Relaxed surfaces of Mg3B2N4 (C222)

Miller indices refer to the conventional cell with roughly a = 5.5 Å, b = 9.1 Å, c = 21.1 Å. A slab's termination, or an adsorbate's site, needn't be the most stable one. Unless it was free, the lattice is the bulk crystal's, which may come from another functional.

A (114) slab (24 B, 36 Mg and 48 N atoms), relaxed in r2SCAN with the first 36 atoms held:
108
Lattice="5.3159 0 0 -0.6962 28.2302 0 0 0 23.5298" pbc="T T F"
Mg 0.72 16.644 10.666
Mg 1.068 2.689 10.809
Mg 4.968 6.26 10.847
Mg 1.788 27.328 10.754
Mg 3.552 9.831 10.884
Mg 2.136 13.421 10.94
N 1.54 25.295 10.905
N 4.804 4.137 11.042
Mg 3.204 24.106 11.027
N 1.983 11.285 11.141
N 2.963 22.021 11.141
N 1.022 0.587 11.278
N 4.62 18.064 11.296
N 3.513 7.733 11.379
N 0.723 14.788 11.534
B 3.726 3.625 11.645
B 0.546 24.728 11.582
B 5.142 0.174 11.714
B 0.894 10.78 11.732
B 3.378 17.766 11.668
B 2.31 7.33 11.802
B 1.962 21.418 11.778
B 4.794 14.457 11.864
N 2.135 17.431 12.006
N 2.647 3.084 12.222
N 3.548 14.167 12.23
N -0.448 24.119 12.223
N 3.25 28.018 12.174
N 1.107 6.955 12.251
N -0.196 10.25 12.3
Mg 4.62 22.043 12.336
N 0.96 20.854 12.449
Mg 2.484 1.112 12.551
Mg 4.968 8.278 12.648
Mg 0.72 18.81 12.6
Mg 2.136 15.577 12.864
N 4.666 0.2 7.325
Mg 3.031 19.773 7.342
N 1.802 7.178 7.41
Mg 4.839 2.089 7.54
N 4.287 14.295 7.544
N 3.466 3.743 7.731
Mg 3.272 5.862 7.65
Mg 1.994 9.117 7.677
Mg 0.427 12.966 7.723
Mg 4.481 16.27 7.748
N 0.073 25.2 7.686
Mg 0.149 27.154 7.693
N 0.627 10.783 7.848
N 1.715 21.077 7.825
N 3.153 17.783 7.909
B 0.719 6.722 8.042
B 2.937 27.89 7.986
B 2.256 3.316 8.145
B 0.46 20.826 8.103
B 3.195 13.838 8.151
B 4.727 10.376 8.255
B 1.909 17.461 8.28
B 4.391 24.567 8.27
N 4.513 20.496 8.425
N 1.061 2.961 8.599
N 4.973 6.243 8.693
N 3.524 10.021 8.703
N 0.675 17.177 8.692
N 1.94 27.321 8.655
N 2.119 13.352 8.787
Mg 1.734 25.155 8.809
N 3.381 23.97 8.924
Mg 4.929 4.258 9.069
Mg 2.096 11.376 9.148
Mg 3.109 21.982 9.067
Mg 4.634 18.731 9.363
Mg 3.513 13.396 14.164
Mg 4.61 24.213 14.29
Mg 2.566 3.141 14.449
N 4.351 22.156 14.389
Mg 3.242 27.799 14.371
N 2.429 1.064 14.535
Mg 1.122 6.693 14.468
N 4.943 8.18 14.62
Mg -0.222 10.191 14.587
Mg 0.707 21.033 14.576
N 0.523 18.788 14.658
N 2.114 14.857 14.781
N 1.234 4.673 15.05
N 3.276 25.729 14.963
B 1.317 0.534 15.073
N 3.647 11.608 15.103
B 3.354 21.567 15.066
B 3.803 7.702 15.164
B 0.878 14.609 15.199
B 2.035 25.289 15.223
B -0.017 4.262 15.311
B 4.804 18.224 15.279
N 4.053 3.918 15.546
B 2.385 11.323 15.462
N 0.8 24.891 15.466
N -0.469 28.197 15.546
N 2.689 7.209 15.649
N 4.95 14.304 15.582
Mg 2.272 18.997 15.688
N 2.367 20.934 15.672
N 1.128 11.136 15.772
Mg 3.591 15.778 15.804
N 3.745 17.684 15.887
Mg -0.427 26.311 16.032
Mg 2.817 5.304 16.117
Mg -0.239 12.389 16.248

A (001) slab (16 B, 24 Mg and 32 N atoms), relaxed in r2SCAN:
72
Lattice="5.4872 0 0 0 9.1063 0 0 0 35.38" pbc="T T F"
Mg 0 0 7.317
N 1.302 0.825 8.494
N 4.185 8.281 8.494
B 1.29 2.184 8.687
B 4.197 6.923 8.687
N 1.257 3.451 8.957
N 4.231 5.655 8.957
Mg 2.744 4.553 9.696
Mg 0 0 9.892
Mg 2.744 0 9.893
Mg 0 4.553 10.145
N 4.211 0.911 11.099
B 4.069 2.248 11.135
N 3.924 3.566 11.13
N 1.563 5.54 11.13
B 1.418 6.858 11.135
N 1.276 8.196 11.099
Mg 2.744 4.553 12.532
Mg 0 0 12.586
N 1.13 0.971 13.988
B 1.37 2.28 13.951
N 1.608 3.588 13.967
N 3.88 5.519 13.967
B 4.117 6.826 13.951
N 4.357 8.136 13.988
Mg 2.744 0 14.798
Mg 0 4.553 14.783
Mg 2.744 4.553 15.434
Mg 0 0 15.467
N 3.88 0.968 16.273
B 4.113 2.279 16.292
N 4.345 3.589 16.26
N 1.142 5.518 16.26
B 1.374 6.827 16.292
N 1.607 8.138 16.273
Mg 2.744 0 17.698
Mg 0 4.553 17.682
N 1.602 0.964 19.12
B 1.369 2.274 19.088
N 1.137 3.585 19.107
N 4.35 5.521 19.107
B 4.118 6.832 19.088
N 3.886 8.142 19.12
Mg 0 0 19.946
Mg 2.744 4.553 19.913
Mg 2.744 0 20.597
Mg 0 4.553 20.582
N 4.351 0.966 21.413
B 4.113 2.273 21.429
N 3.873 3.583 21.392
N 1.614 5.524 21.392
B 1.374 6.833 21.429
N 1.136 8.141 21.413
Mg 0 0 22.848
Mg 2.744 4.553 22.793
B 1.325 2.305 24.245
B 4.162 6.801 24.245
N 1.181 0.987 24.25
N 1.468 3.643 24.281
N 4.019 5.464 24.281
N 4.307 8.119 24.25
Mg 2.744 0 25.235
Mg 0 4.553 25.487
Mg 2.744 4.553 25.488
Mg 0 0 25.684
N 4 1.102 26.423
N 1.487 8.005 26.423
B 4.033 2.369 26.693
B 1.454 6.737 26.693
N 4.046 3.728 26.886
N 1.441 5.379 26.886
Mg 2.744 4.553 28.063

A (113) slab (24 B, 36 Mg and 48 N atoms), relaxed in r2SCAN with the first 42 atoms held:
108
Lattice="5.3159 0 0 2.1358 25.3441 0 0 0 26.9237" pbc="T T F"
B 4.074 1.985 11.317
N 1.413 5.408 11.342
N 3.513 24.262 11.389
Mg 6.384 19.187 11.522
N 4.804 20.654 11.552
Mg 5.316 6.892 11.774
B 2.31 23.921 11.863
N 2.984 1.538 11.953
Mg 2.484 15.624 11.964
B 3.726 20.23 12.22
N 6.338 17.171 12.278
N 2.236 13.632 12.396
N 6.423 23.613 12.36
Mg 4.968 24.977 12.571
Mg 3.9 12.47 12.681
B 5.142 16.822 12.767
N 2.647 19.774 12.866
N 3.659 10.421 13.082
B 1.242 13.163 13.145
N 3.946 16.503 13.275
Mg 1.416 5.03 13.355
Mg 2.484 17.867 13.466
N 5.317 6.524 13.783
B 2.658 9.912 13.796
N 5.564 12.649 13.863
Mg 2.832 1.876 14.072
B 4.074 6.28 14.193
Mg 5.316 10.608 14.262
N 1.419 3.312 14.472
N 1.657 9.446 14.539
Mg 6.384 23.657 14.514
N 2.831 5.995 14.574
N 4.815 25.132 14.567
B 5.49 3.03 14.844
Mg 1.416 7.443 14.971
Mg 2.484 20.115 14.971
N 4.245 2.793 15.247
B 3.726 24.715 15.222
N 6.345 21.648 15.294
Mg 3.9 16.573 15.427
N 2.321 18.039 15.458
Mg 2.832 4.277 15.679
N 3.848 0.824 7.625
N 7.198 22.905 7.557
Mg 2.143 24.854 7.679
Mg 3.393 21.742 7.906
B 2.602 0.806 8.043
B 6.104 22.647 8.262
N 4.71 16.191 8.428
Mg 4.939 18.081 8.402
N 3.559 19.694 8.362
N 1.345 0.805 8.519
Mg 5.072 2.064 8.539
B 2.345 19.369 8.843
Mg 6.203 14.973 8.93
N 5.006 22.374 8.981
N 6.126 13.048 9.214
B 3.668 15.767 9.155
N 6.456 19.128 9.347
Mg 3.78 7.703 9.602
Mg 4.997 20.471 9.59
N 2.446 9.043 9.923
B 5.122 12.527 9.891
N 2.655 15.319 9.89
B 1.195 8.828 10.249
Mg 2.455 13.179 10.345
Mg 5.277 4.381 10.472
N 3.894 5.832 10.486
Mg 1.403 0.932 10.615
N 5.133 2.374 10.581
N 5.249 8.551 10.622
N 4.109 12.05 10.631
B 2.649 5.594 10.901
Mg 3.838 10.088 11.039
Mg 4.953 22.705 11.139
B 5.135 21.287 15.727
N 2.632 24.278 15.843
Mg 5.29 13.035 15.891
B 6.514 17.631 16.071
N 3.923 20.981 16.183
N 5.057 11.016 16.286
N 3.925 14.615 16.317
Mg 2.488 22.35 16.48
Mg 1.405 9.904 16.618
N 5.409 17.187 16.63
B 2.681 14.25 16.661
N 1.218 7.719 17.016
B 4.059 10.52 17.032
N 1.441 13.927 16.979
Mg 4.211 2.285 17.258
Mg 5.489 15.373 17.358
N 2.813 3.825 17.68
B 5.502 7.235 17.706
N 3.071 9.971 17.713
Mg 2.972 8.05 18.002
B 1.578 3.633 18.129
Mg 2.616 24.523 18.095
Mg 4.126 21.142 18.323
N 4.348 0.644 18.44
N 4.445 6.776 18.379
N 2.6 22.523 18.47
N 0.335 3.38 18.55
Mg 4.295 4.872 18.56
B 3.086 0.411 18.832
B 6.819 21.837 18.907
N 1.83 0.259 19.164
N 5.808 21.078 19.228
Mg 0.465 1.57 19.466

A (110) slab (24 B, 36 Mg and 48 N atoms), relaxed in r2SCAN with the first 36 atoms held:
108
Lattice="5.3159 0 0 0 21.06 0 0 0 27.8291" pbc="T T F"
N 3.659 11.954 11.86
N 3.854 17.115 12.136
N 3.861 1.454 12.152
N 3.903 6.82 12.27
Mg 0 0 12.736
B 2.658 1.434 12.736
Mg 0 2.705 12.736
Mg 0 5.405 12.736
B 2.658 6.793 12.736
Mg 0 8.294 12.736
B 2.658 11.929 12.736
Mg 0 12.766 12.736
Mg 0 15.655 12.736
B 2.658 17.098 12.736
Mg 0 18.355 12.736
N 1.413 6.82 13.202
N 1.455 1.454 13.32
N 1.462 17.115 13.336
N 1.657 11.954 13.612
N 5.068 14.24 14.203
N 5.163 3.945 14.309
N 5.153 19.606 14.295
N 0.001 9.106 14.61
Mg 1.416 2.689 15.086
B 4.074 3.962 15.086
Mg 1.416 7.626 15.086
B 4.074 9.131 15.086
Mg 1.416 10.53 15.086
Mg 1.416 13.434 15.086
B 4.074 14.267 15.086
Mg 1.416 18.371 15.086
B 4.074 19.626 15.086
N 2.831 9.106 15.562
N 2.984 3.945 15.863
N 2.995 19.606 15.877
N 3.08 14.24 15.969
N 0.89 7.184 7.621
N 1.204 10.756 7.698
N 1.025 17.069 7.832
B 4.935 7.195 7.965
Mg 2.015 8.817 8.092
Mg 2.42 2.504 8.177
Mg 2.235 5.93 8.246
B 0.1 11.252 8.233
B 5.077 17.156 8.188
Mg 2.26 18.56 8.208
Mg 2.483 12.139 8.259
N 3.671 7.253 8.399
Mg 2.413 15.815 8.498
N 3.811 17.29 8.607
B 0.094 1.425 8.942
N 4.352 11.807 8.869
N 1.355 1.066 8.985
N 4.131 1.833 8.958
N 2.29 13.982 9.332
N 2.272 4.208 9.395
Mg 3.026 0.464 10.05
N 2.417 19.553 9.954
N 2.478 9.242 10.104
Mg 3.952 3.362 10.293
B 1.272 4.145 10.296
Mg 4.031 13.3 10.289
B 1.313 14.102 10.267
Mg 3.841 7.736 10.383
B 1.242 9.21 10.55
Mg 3.961 10.511 10.494
Mg 3.906 18.277 10.451
B 1.215 19.607 10.534
N 5.294 9.109 10.925
N 0.289 4.055 11.188
N 0.345 14.224 11.167
N 0.042 19.639 11.157
N 1.113 11.968 16.581
N 1.376 17.126 16.808
N 1.327 1.486 16.87
N 1.473 6.822 16.868
B 0.205 6.738 17.23
Mg 2.821 5.445 17.283
B 0.176 17.086 17.413
Mg 2.91 0.104 17.496
B 0.151 1.623 17.514
Mg 2.662 2.81 17.548
Mg 2.889 8.214 17.463
B 0.143 11.841 17.496
Mg 2.818 12.718 17.501
Mg 2.836 15.645 17.497
Mg 2.829 18.376 17.473
N 4.273 6.735 17.621
N 4.295 17.091 18.004
N 4.292 1.805 18.129
N 4.467 11.757 18.398
N 2.487 4.217 18.948
N 2.723 14.199 18.919
N 2.985 19.742 18.941
N 3.109 8.674 19.422
Mg 4.301 3.577 19.545
B 1.349 4.675 19.53
Mg 4.549 10.018 19.549
Mg 4.502 18.53 19.629
Mg 4.706 7.07 19.69
Mg 4.41 13.469 19.723
B 1.885 19.433 19.695
B 1.831 8.707 19.82
B 1.691 14.055 19.802
N 0.184 5.087 19.996
N 0.548 8.687 20.097
N 0.871 18.992 20.381
N 0.721 13.824 20.644
